Relaxed structures from a DFT study of these cases:
- W on In's site with added H near the interface of amorphous Al2O3 on bixbyite In2O3(001)
- W on In's site near the interface of amorphous Al2O3 on bixbyite In2O3(001)

They can include metastable forms and reference structures, such as a clean host or a free molecule. Learned potentials proposed many of the starting structures, and made any amorphous part.

A periodic cell (Al44HIn47O138W, charge -1, net moment 1 μB), relaxed in HSE06:
231
Lattice="10.1571 0 0 0 10.1571 0 0 0 26.5713" pbc="T T T"
O 6.452 4.006 0.143
O 1.939 4.474 0.249
O 3.874 9.478 0.339
In 2.673 7.778 0.967
In 7.866 2.687 1.125
In 0.09 4.937 1.111
In 0.21 9.842 1.088
In 7.627 7.755 1.165
In 5.289 0.562 1.254
In 2.716 2.784 1.255
In 5.369 5.434 1.286
O 9.308 1.244 2.093
O 1.201 6.433 2.133
O 6.318 9.089 2.127
O 4.2 4.034 2.232
O 4.012 6.788 2.317
O 1.719 9.169 2.401
O 3.666 1.333 2.541
O 8.736 4.128 2.477
O 6.81 6.34 2.524
O 9.085 8.665 2.47
O 6.5 1.728 2.617
O 1.366 3.637 2.674
In 7.825 0.123 3.342
In 2.663 5.242 3.329
In 9.983 2.667 3.694
In 0.485 7.753 3.661
In 5.526 7.758 3.68
In 4.921 2.672 3.774
In 2.672 0.148 3.999
In 7.799 5.215 4.072
O 1.357 1.694 4.829
O 6.451 3.669 4.835
O 9.114 6.797 4.806
O 4.007 8.72 4.752
O 8.755 1.262 4.877
O 3.664 4.13 4.909
O 1.732 6.35 4.879
O 6.795 9.181 4.858
O 6.328 6.427 5.231
O 1.257 9.103 5.203
O 4.106 1.328 5.275
O 9.213 4.021 5.256
In 0.165 0.487 6.23
In 2.688 2.696 6.23
In 7.784 2.686 6.24
In 5.23 4.891 6.244
In 0.166 5.57 6.228
In 2.683 7.77 6.215
In 7.766 7.764 6.214
In 5.236 9.959 6.214
O 6.348 1.344 7.195
O 1.266 4.035 7.225
O 4.113 6.429 7.203
O 9.195 9.113 7.189
O 3.663 9.191 7.549
O 1.716 1.275 7.589
O 6.805 4.107 7.582
O 8.746 6.346 7.571
O 1.357 6.804 7.649
O 6.431 8.729 7.636
O 9.115 1.731 7.67
O 4.029 3.652 7.675
In 7.768 0.146 8.403
In 2.695 5.231 8.427
In 4.891 7.77 8.742
In 9.98 7.781 8.747
In 0.498 2.695 8.779
In 5.562 2.676 8.768
In 2.69 0.156 9.092
In 7.787 5.221 9.101
O 6.432 6.792 9.897
O 1.351 8.753 9.901
O 6.782 1.237 9.953
O 4.019 1.713 9.96
O 9.137 3.661 9.998
O 1.735 4.119 9.997
O 3.66 6.362 9.969
O 8.747 9.203 9.959
O 6.376 4.029 10.331
O 9.218 6.425 10.339
O 4.115 9.131 10.318
O 1.254 1.355 10.37
In 5.2 0.491 11.318
In 7.757 2.636 11.269
In 0.2 4.918 11.287
In 5.239 5.564 11.252
In 2.726 7.82 11.286
In 7.77 7.777 11.262
In 0.144 9.977 11.303
In 2.662 2.66 11.35
O 4.12 4.014 12.194
O 1.353 6.443 12.313
O 6.305 9.068 12.254
O 9.185 1.347 12.392
O 6.406 1.732 12.654
O 6.916 6.279 12.677
O 4.116 6.849 12.688
O 9.104 8.744 12.685
O 1.69 9.164 12.684
O 1.273 3.679 12.764
O 3.596 1.318 12.892
O 8.463 3.953 12.882
H 9.278 6.005 13.034
In 7.696 0.106 13.419
In 2.764 5.269 13.377
In 4.932 2.737 13.837
In 0.405 7.684 13.772
In 9.979 2.676 13.936
In 5.52 7.787 13.919
W 8.027 5.399 14.032
In 2.555 0.047 14.282
O 3.928 4.354 14.828
O 8.8 6.947 14.935
O 6.959 8.992 14.909
O 4.157 9.037 15.027
O 1.044 1.378 15.102
O 6.791 3.596 15.05
O 8.67 1.133 15.226
O 6.372 6.138 15.165
O 2.1 6.277 15.239
O 5.755 1.297 15.261
O 9.363 4.294 15.257
O 1.06 8.854 15.447
Al 7.238 2.011 15.787
Al 7.909 8.078 16.004
Al 4.759 0.145 16.113
Al 10.118 0.144 16.107
Al 6.076 4.747 16.198
O 3.312 1.141 16.285
Al 3.055 4.936 16.279
O 1.6 3.855 16.375
Al 1.898 2.072 16.732
Al 0.065 4.793 16.702
Al 1.651 7.316 16.651
O 9.095 9.037 16.94
O 4.675 4.129 17.117
O 0.101 6.513 17.187
O 7.462 4.886 17.4
O 6.974 7.588 17.386
O 0.614 1.061 17.54
O 7.299 2.068 17.558
O 2.836 6.125 17.624
O 5.559 9.901 17.607
O 1.447 8.5 18.027
O 9.766 3.925 18.274
O 2.455 2.792 18.442
Al 7.992 3.481 18.409
Al 7.549 6.316 18.427
Al 9.856 8.12 18.369
Al 4.182 3.218 18.541
Al 5.819 8.305 18.62
Al 6.504 0.823 18.724
O 4.113 7.99 18.989
Al 0.74 0.696 19.277
Al 1.091 3.586 19.331
O 5.006 1.827 19.376
Al 3.308 6.205 19.399
O 6.193 6.612 19.446
O 8.881 6.946 19.444
Al 2.577 8.714 19.365
O 6.803 9.419 19.614
O 9.727 9.526 19.61
O 6.933 3.917 19.721
O 4.276 4.571 19.651
O 2.442 0.27 19.761
O 7.713 1.45 20.041
O 0.288 2.197 20.146
O 1.863 4.899 20.204
O 2.076 7.326 20.302
Al 5.928 5.319 20.615
Al 8.229 9.831 20.668
Al 3.925 1.023 20.776
Al 6.479 2.575 20.916
O 4.257 6.257 21.218
Al 8.557 6.78 21.262
Al 3.685 4.244 21.41
Al 9.25 2.266 21.55
O 3.089 2.485 21.494
Al 1.656 6.164 21.646
O 5.526 1.233 21.73
O 7.304 5.671 21.736
O 5.439 3.946 21.781
O 7.893 8.37 21.795
O 3.728 9.501 21.764
O 9.178 0.538 22.007
O 10.045 6.111 21.992
O 7.748 2.946 22.104
Al 3.979 7.72 22.202
O 0.135 3.392 22.473
O 2.467 4.677 22.644
Al 1.811 2.863 22.799
O 1.493 0.978 22.928
O 2.39 7.359 22.86
Al 6.942 4.234 23.099
Al 2.934 0.003 23.201
Al 6.939 8.306 23.346
Al 0.008 0.09 23.405
Al 9.963 4.95 23.401
Al 5.731 1.198 23.48
O 5.223 7.746 23.471
O 0.111 8.586 23.95
O 6.907 10.036 23.971
O 4.11 0.927 24.113
O 6.157 2.743 24.16
O 8.433 4.688 24.162
O 6.13 5.403 24.16
O 7.953 7.399 24.43
O 0.867 5.871 24.54
O 1.631 3.167 24.568
Al 1.758 7.71 24.552
O 2.502 9.358 24.649
O 9.493 1.074 24.77
Al 4.828 6.335 24.903
Al 2.321 4.874 25.159
O 4.099 4.573 25.256
Al 7.491 5.828 25.256
Al 7.933 0.363 25.378
O 3.136 6.799 25.44
Al 9.452 7.794 25.402
Al 0.472 2.269 25.582
Al 5.261 3.268 25.584
Al 3.228 0.482 25.755
O 6.021 6.712 26.281
O 0.891 8.072 26.307
O 8.623 9.165 26.309
O 4.215 2.007 26.425
O 1.595 1.181 26.513
O 6.938 1.178 26.506
O 8.792 6.359 26.531
O 9.576 3.229 26.555

A periodic cell (Al44In48O138), relaxed in r2SCAN:
230
Lattice="10.1571 0 0 0 10.1571 0 0 0 26.5713" pbc="T T T"
O 6.462 3.996 0.102
O 1.967 4.481 0.256
O 3.873 9.474 0.313
In 2.691 7.762 0.921
In 0.22 9.831 1.032
In 7.871 2.674 1.098
In 0.09 4.933 1.091
In 7.609 7.745 1.12
In 5.292 0.563 1.218
In 2.707 2.755 1.218
In 5.37 5.417 1.264
O 9.321 1.226 2.07
O 1.215 6.426 2.109
O 6.31 9.083 2.107
O 4.2 4.017 2.207
O 4.016 6.782 2.316
O 9.084 8.647 2.44
O 1.726 9.162 2.377
O 3.664 1.319 2.522
O 8.732 4.111 2.467
O 6.811 6.329 2.513
O 6.505 1.722 2.603
O 1.368 3.62 2.66
In 7.831 0.103 3.302
In 2.666 5.23 3.298
In 0.487 7.746 3.624
In 4.921 2.66 3.746
In 9.98 2.651 3.669
In 5.529 7.748 3.655
In 2.669 0.134 3.973
In 7.799 5.207 4.052
O 4.008 8.707 4.738
O 8.751 1.245 4.847
O 1.357 1.681 4.813
O 6.45 3.658 4.804
O 9.117 6.793 4.781
O 6.802 9.169 4.833
O 3.662 4.118 4.884
O 1.735 6.34 4.856
O 9.216 4.01 5.24
O 6.327 6.42 5.219
O 1.255 9.089 5.184
O 4.103 1.312 5.254
In 0.164 0.471 6.209
In 2.693 2.681 6.211
In 7.786 2.672 6.213
In 5.229 4.877 6.223
In 0.168 5.564 6.207
In 2.678 7.755 6.2
In 7.767 7.757 6.196
In 5.236 9.947 6.193
O 6.351 1.339 7.152
O 1.274 4.02 7.183
O 4.105 6.417 7.169
O 9.201 9.091 7.175
O 6.811 4.104 7.531
O 8.742 6.336 7.532
O 3.647 9.184 7.526
O 1.729 1.251 7.569
O 9.129 1.699 7.618
O 4.037 3.638 7.649
O 1.347 6.795 7.631
O 6.423 8.73 7.601
In 7.775 0.134 8.389
In 2.689 5.212 8.416
In 4.875 7.771 8.728
In 0.515 2.661 8.756
In 5.585 2.678 8.754
In 9.961 7.752 8.762
In 2.68 0.133 9.102
In 7.781 5.222 9.074
O 9.128 3.627 9.84
O 6.436 6.822 9.812
O 6.808 1.245 9.897
O 4.026 1.7 9.896
O 3.652 6.357 9.927
O 1.338 8.725 9.888
O 1.724 4.084 9.955
O 8.742 9.19 9.958
O 6.385 4.042 10.271
O 9.198 6.4 10.31
O 4.109 9.124 10.303
O 1.247 1.307 10.367
In 7.814 2.661 11.246
In 5.264 5.595 11.235
In 5.219 0.503 11.303
In 2.695 2.643 11.315
In 0.138 4.842 11.292
In 2.693 7.785 11.278
In 7.746 7.78 11.278
In 0.135 9.912 11.365
O 4.152 4.026 12.114
O 1.286 6.379 12.252
O 6.302 9.122 12.273
O 9.18 1.276 12.411
O 6.425 1.798 12.541
O 8.759 4.046 12.62
O 6.807 6.361 12.554
O 4.059 6.881 12.647
O 1.37 3.608 12.71
O 9.119 8.62 12.726
O 1.688 9.095 12.701
O 3.636 1.276 12.814
In 2.763 5.255 13.315
In 7.655 0.093 13.522
In 4.957 2.746 13.791
In 10.055 2.665 13.858
In 0.405 7.541 13.861
In 5.492 7.781 13.935
In 7.76 5.302 14.064
In 2.583 0.019 14.24
O 3.711 4.148 14.764
O 9.564 5.937 14.811
O 6.58 3.716 14.926
O 7.144 8.722 14.885
O 4.266 9.233 15.029
O 6.068 1.317 15.056
O 1.142 1.353 15.056
O 5.92 6.194 15.178
O 2.233 6.4 15.16
O 8.688 0.892 15.272
O 9.033 3.475 15.508
O 1.05 8.838 15.492
Al 7.565 2.312 15.651
Al 4.923 0.407 16.017
Al 10.131 0.104 16.109
Al 5.954 4.824 16.209
Al 2.979 4.957 16.167
O 1.448 3.965 16.251
O 3.504 1.386 16.361
Al 9.932 4.875 16.401
Al 1.898 2.16 16.637
Al 1.669 7.356 16.617
Al 7.395 8.901 16.565
O 4.565 4.204 17.124
O 9.063 9.1 17.1
O 7.42 5.075 17.223
O 0.153 6.551 17.212
O 6.118 10.075 17.293
O 7.186 2.369 17.378
O 0.69 1.039 17.489
O 2.895 6.211 17.519
O 6.779 7.681 17.64
O 9.624 4.007 18.126
O 1.551 8.444 18.109
Al 9.872 7.99 18.341
O 2.348 2.899 18.352
Al 7.9 3.649 18.413
Al 4.085 3.23 18.514
Al 6.668 1.127 18.575
Al 7.277 6.261 18.607
Al 5.945 8.554 18.978
Al 0.87 3.622 19.12
Al 0.748 0.683 19.233
Al 2.84 5.828 19.201
O 5.075 1.924 19.314
O 4.398 9.266 19.287
Al 2.716 8.798 19.395
O 8.779 6.963 19.476
O 6.981 4.68 19.557
O 7.075 9.81 19.607
O 7.73 2.163 19.726
O 3.993 4.557 19.716
O 9.852 9.425 19.651
O 6.052 6.994 19.825
O 2.327 0.298 19.896
O 1.411 5.085 19.939
O 0.259 2.209 20.035
O 2.622 7.243 20.289
Al 4.032 0.768 20.619
Al 8.435 9.591 20.715
Al 6.442 2.517 20.944
Al 5.968 5.529 20.858
Al 8.603 6.697 21.276
Al 9.22 2.314 21.387
Al 3.833 4.179 21.524
O 3.223 2.394 21.558
Al 1.664 6.134 21.593
O 5.625 1.091 21.658
O 5.567 3.871 21.681
O 4.453 6.017 21.713
O 7.932 8.293 21.826
O 3.75 9.423 21.829
O 9.136 0.571 21.901
O 7.378 5.672 21.941
O 10.087 6.115 22.019
O 7.748 2.893 22.093
Al 3.982 7.638 22.225
O 0.104 3.366 22.379
O 2.355 4.623 22.4
Al 1.79 2.821 22.67
O 2.346 7.32 22.821
O 1.454 0.98 22.911
Al 7.035 4.164 23.142
Al 2.928 0.041 23.156
Al 10.118 0.116 23.346
Al 5.748 1.123 23.43
Al 10.027 4.888 23.398
Al 6.954 8.236 23.376
O 5.235 7.728 23.554
O 0.083 8.614 23.919
O 6.933 9.981 23.959
O 4.127 0.922 24.094
O 6.181 2.675 24.124
O 8.513 4.6 24.212
O 6.172 5.293 24.225
O 1.564 3.243 24.474
O 0.872 5.894 24.549
O 7.972 7.322 24.453
Al 1.762 7.718 24.505
O 2.507 9.355 24.603
O 9.464 1.087 24.728
Al 4.86 6.327 24.85
O 4.066 4.545 25.138
Al 2.309 4.9 25.174
Al 7.538 5.741 25.289
Al 7.936 0.344 25.356
O 3.148 6.792 25.431
Al 9.469 7.766 25.372
Al 0.462 2.281 25.509
Al 5.261 3.272 25.509
Al 3.242 0.468 25.704
O 6.031 6.701 26.285
O 0.898 8.08 26.284
O 8.63 9.142 26.284
O 1.602 1.195 26.448
O 4.227 2.012 26.399
O 6.952 1.151 26.502
O 9.6 3.211 26.557
O 8.82 6.322 26.557
